Relaxed structures from a DFT study of S on O's site next to interstitial F in SiO2 (P3221)

They can include metastable forms, forms that only their symmetry keeps from distorting, and reference structures, such as a clean host or a free molecule. Many lattices were held, and may come from another functional. Learned potentials proposed many of the starting structures, and made any amorphous part.

A supercell with the defect (1 F, 95 O, 1 S and 48 Si atoms, charge +1), relaxed in r2SCAN:
145
Lattice="-12.2981 4.2602 0 -2.4596 -12.7805 0 7.3788 4.2602 10.8321" pbc="T T T"
Si -1.15 -1.991 0.025
Si -6.081 -10.606 0.12
Si -6.087 -1.961 0.094
O -7.076 -6.074 0.607
O -2.145 -6.11 0.596
O -11.991 -5.906 0.554
O -9.518 -1.76 0.629
O -11.976 2.524 0.637
O -7.011 2.48 0.602
O -4.613 -10.265 0.661
O -4.608 -1.736 0.69
O -2.13 -10.993 1.109
O -9.561 -6.756 1.137
O -4.623 -6.815 1.145
O -9.494 1.805 1.148
O -11.97 -2.501 1.175
O -2.137 -2.501 1.201
O -7.078 -2.467 1.266
O -4.602 1.611 1.267
Si -11.045 -6.507 1.72
Si -3.573 -10.781 1.792
Si -6.078 -6.555 1.797
Si -1.143 -6.537 1.794
Si -8.575 -2.262 1.842
Si -3.599 -2.263 1.841
Si -6.086 1.944 1.83
Si -10.965 2 1.784
O -11.657 -7.899 2.246
O -6.618 -7.924 2.449
O -9.121 -3.656 2.448
O -11.483 0.593 2.377
O -6.704 0.595 2.446
O -1.668 0.609 2.387
O -1.638 -7.915 2.465
O -4.128 -3.65 2.467
O -6.005 -5.418 2.94
O -1.121 -5.367 2.915
O -3.503 -9.689 2.977
O -10.955 -5.487 2.962
O 1.389 -1.193 3.005
O -8.573 -1.149 3.02
O -3.533 -1.146 3.006
O -6.007 3.078 2.978
Si -0.114 -4.275 3.548
Si -9.983 4.284 3.522
Si -7.54 -8.544 3.625
Si -2.584 -8.532 3.621
Si -10.034 -4.332 3.6
Si -5.08 -4.278 3.612
Si -7.609 -0.014 3.638
Si -2.593 0.029 3.58
O -3.529 -7.383 4.24
O -6.027 -3.138 4.249
O 1.395 1.131 4.247
O -3.512 1.174 4.241
O -8.489 -7.412 4.266
O -11.046 -3.264 4.257
O -0.965 -3.092 4.256
O -8.495 1.158 4.315
O 0.854 -4.986 4.633
O -8.88 3.755 4.588
O -1.604 -0.559 4.712
O -1.666 -9.146 4.801
O -9.082 -4.916 4.766
O -4.155 -4.899 4.786
O -6.65 -0.637 4.775
O -4.127 3.65 4.789
Si -8.391 2.414 5.321
Si 1.275 -6.361 5.36
Si -8.546 -6.286 5.426
Si -3.636 -6.287 5.42
Si -6.093 -2.011 5.405
Si -1.13 -1.938 5.371
Si 1.322 2.245 5.421
Si -3.568 2.277 5.422
O -6.922 2.579 5.948
O -9.544 -1.901 5.976
O -4.637 -1.735 6.032
O -2.101 2.526 6.046
O -2.194 -6.056 6.118
O -7.085 -6.024 6.054
O 0.32 -1.61 6.059
O 2.781 2.484 6.061
O -2.163 -2.385 6.521
O -4.639 -6.817 6.565
O 0.278 -6.746 6.593
F -0.313 -4.102 6.648
O -7.067 -2.519 6.594
O 2.898 -2.11 6.576
O 0.333 1.723 6.594
O -4.541 1.761 6.614
O -7.071 6.004 6.617
Si 1.429 -1.926 7.143
Si -1.197 -6.632 7.242
Si -6.084 -6.532 7.217
Si -8.545 -2.291 7.185
Si -3.623 -2.23 7.184
Si -6.023 2.031 7.187
Si -1.137 1.971 7.219
Si 3.768 2.011 7.247
S 1.003 -4.055 7.613
O -1.682 -8.043 7.836
O -4.092 -3.645 7.806
O -1.699 0.578 7.808
O -6.65 0.664 7.775
O 3.255 -7.894 7.913
O 3.215 0.649 7.923
O -4.158 4.88 7.873
O 3.752 -5.336 8.267
O -5.974 -5.402 8.368
O -3.579 -1.148 8.386
O -1.087 3.033 8.441
O -6.018 3.12 8.381
O 3.819 3.143 8.399
O -1.175 -5.617 8.546
O 1.348 -1.085 8.487
Si -7.575 0.034 8.939
Si -5.024 -4.255 8.983
Si -2.629 0.001 8.999
Si -0.165 4.205 9.05
Si -5.089 4.266 9.039
Si 2.302 -8.511 9.059
Si 2.318 0.068 9.13
Si -0.369 -4.478 9.314
O -5.955 -3.105 9.625
O 3.76 -3.096 9.594
O -1.077 5.399 9.636
O 1.362 -7.35 9.692
O -1.163 -3.152 9.662
O -3.54 1.152 9.658
O -6.021 5.413 9.688
O 1.352 1.176 9.762
O -4.06 -4.866 10.135
O -6.656 -0.613 10.094
O -1.66 -0.621 10.143
O -4.15 3.646 10.199
O 5.676 3.652 10.235
O 3.249 -0.603 10.256
O 0.764 3.667 10.259
O 0.651 -4.934 10.441
Si -6.068 -1.961 10.759
Si -1.173 -1.986 10.826
Si 3.756 -2.029 10.823
Si -3.605 2.266 10.829
Si -1.115 6.526 10.799
